Relaxed crystal structures

BaAuF (Pnma), relaxed in r2SCAN:
{"group": "Pnma", "cell": {"a": 8.353, "b": 4.648, "c": 7.374}, "sites": [["Ba", "4c", 0.3282, 0.25, 0.1349], ["Au", "4c", -0.0116, 0.25, 0.8944], ["F", "4c", 0.138, 0.25, 0.4408]]}

CsHgF (Pnma), relaxed in r2SCAN:
{"group": "Pnma", "cell": {"a": 8.948, "b": 5.294, "c": 7.689}, "sites": [["Cs", "4c", 0.3532, 0.25, 0.1031], ["Hg", "4c", -0.0514, 0.25, 0.905], ["F", "4c", 0.1812, 0.25, 0.4297]]}

HgF2 (Cmce), relaxed in r2SCAN:
{"group": "Cmce", "cell": {"a": 4.556, "b": 5.928, "c": 6.56}, "sites": [["Hg", "4a", 0, 0, 0], ["F", "8f", 0, 0.1835, 0.3713]]}

HgF2 (Pnma), relaxed in r2SCAN:
{"group": "Pnma", "cell": {"a": 5.797, "b": 4.495, "c": 6.187}, "sites": [["Hg", "4c", 0.2372, 0.25, 0.0306], ["F", "4c", 0.2744, 0.25, 0.3717], ["F", "4c", 0.0022, 0.25, 0.7396]]}

LaTeF (Pnma), relaxed in r2SCAN:
{"group": "Pnma", "cell": {"a": 7.433, "b": 4.199, "c": 9.913}, "sites": [["La", "4c", 0.2957, 0.25, 0.0936], ["Te", "4c", 0.0325, 0.25, 0.8234], ["F", "4c", 0.1119, 0.25, 0.4812]]}

PbF2 (Pnma), relaxed in r2SCAN:
{"group": "Pnma", "cell": {"a": 4.633, "b": 4.676, "c": 11.318}, "sites": [["Pb", "4c", 0.2263, 0.25, 0.3959], ["F", "4c", 0.2798, 0.25, 0.1861], ["F", "4c", 0.8853, 0.25, 0.5702]]}
